Relaxed surfaces of Ga3N2O2F11 (P21/c)

Miller indices refer to the conventional cell with roughly a = 3.8 Å, b = 10.9 Å, c = 10.4 Å, beta = 92.0°. A slab's termination, or an adsorbate's site, needn't be the most stable one. Unless it was free, the lattice is the bulk crystal's, which may come from another functional.

A (011) slab (44 F, 12 Ga, 8 N and 8 O atoms), relaxed in r2SCAN+rVV10:
72
Lattice="3.8262 0 0 -0.3586 15.0707 0 0 0 29.379" pbc="T T F"
F 0.264 0.055 6.721
F 0.264 3.331 7.075
Ga 0.253 1.634 7.581
F 2.165 1.625 7.646
N 2.482 13.363 7.554
O 1.96 5.558 8.32
O 1.876 13.824 8.319
F -0.092 11.982 8.432
N 1.972 4.508 8.564
F -0.008 7.197 9.139
F 0.22 1.016 9.313
F 0.145 4.094 9.683
F 1.822 11.763 10.229
F -0.038 9.802 10.283
Ga -0.09 11.703 10.27
F -0.152 13.719 10.324
Ga -0.003 7.875 10.797
F 1.91 7.966 10.905
Ga 0.191 0.353 11.117
F 2.104 0.351 11.072
F 2.069 4.099 11.459
Ga 0.152 4.186 11.532
F 0.083 6.071 11.531
F 0.187 2.164 11.608
F -0.106 11.825 12.088
F -0.022 8.491 12.605
O 1.845 10.284 12.722
F -0.206 14.849 12.886
F 0.201 4.028 13.341
N 1.403 11.075 13.307
O 2.053 2.104 13.44
N 1.601 2.646 14.257
F -0.091 6.494 14.402
Ga -0.086 8.308 14.538
F 1.829 8.288 14.572
F -0.045 10.122 14.623
F 3.513 12.865 14.756
Ga -0.272 14.678 14.841
F 1.638 14.698 14.807
F 0.091 1.422 14.977
N 2.225 5.27 15.122
O 1.773 5.811 15.939
F 3.625 3.888 16.038
N 2.065 11.912 16.072
F -0.153 8.138 16.493
O 1.622 12.702 16.657
F -0.336 14.495 16.774
F -0.252 11.162 17.291
F 3.743 1.845 17.848
Ga 3.674 3.73 17.847
F 3.639 5.752 17.771
F 1.758 3.817 17.92
F 1.722 7.565 18.307
Ga 3.636 7.563 18.262
F 1.558 15.021 18.474
Ga 0.003 0.041 18.582
F -0.206 9.268 19.055
Ga 3.557 11.284 19.109
F 3.505 13.185 19.096
F 1.646 11.223 19.15
F 3.681 3.822 19.696
F 3.607 6.9 20.066
F 0.008 0.719 20.24
N 1.855 3.408 20.815
F 3.559 11.005 20.947
O 1.867 2.358 21.059
O 1.592 9.162 21.06
F 1.662 6.291 21.733
Ga 3.573 6.282 21.798
N 0.986 9.624 21.825
F 3.563 4.585 22.304
F 3.562 7.861 22.658

A (001) slab (22 F, 6 Ga, 4 N and 4 O atoms), relaxed in r2SCAN+rVV10 with the first 13 atoms held:
36
Lattice="3.8262 0 0 0 10.9224 0 0 0 24.3033" pbc="T T F"
Ga 0 0 11.198
F 1.913 0 11.198
F 3.787 1.65 12.141
F 3.691 4.439 12.162
N 2.246 6.042 12.472
F 3.755 7.41 12.784
F 3.81 10.033 12.848
F 1.807 3.105 13.418
Ga 3.722 3.115 13.399
O 1.812 5.864 13.445
O 1.835 0.403 14.143
F 1.84 8.566 14.169
Ga 3.751 8.577 14.188
N 2.55 10.775 6.748
F 0.039 1.871 6.86
F 0.017 6.916 7.374
F 0.047 9.571 7.422
O 1.883 0.074 7.572
O 1.939 5.632 8.268
Ga 0.043 2.492 8.521
F 1.951 2.479 8.582
Ga 0.015 8.146 8.698
F 1.929 8.34 8.739
F 0.035 4.097 9.232
N 1.937 5.602 9.344
F 0.01 0.973 9.561
F 0.027 6.78 9.947
F 0.005 9.395 10.171
F 3.709 4.547 14.74
F 3.708 1.95 14.809
N 1.406 0.535 15.125
F 3.764 9.92 15.413
F 3.729 7.231 15.545
F 1.811 5.593 16.138
Ga 3.726 5.535 16.305
F 3.724 5.017 17.944
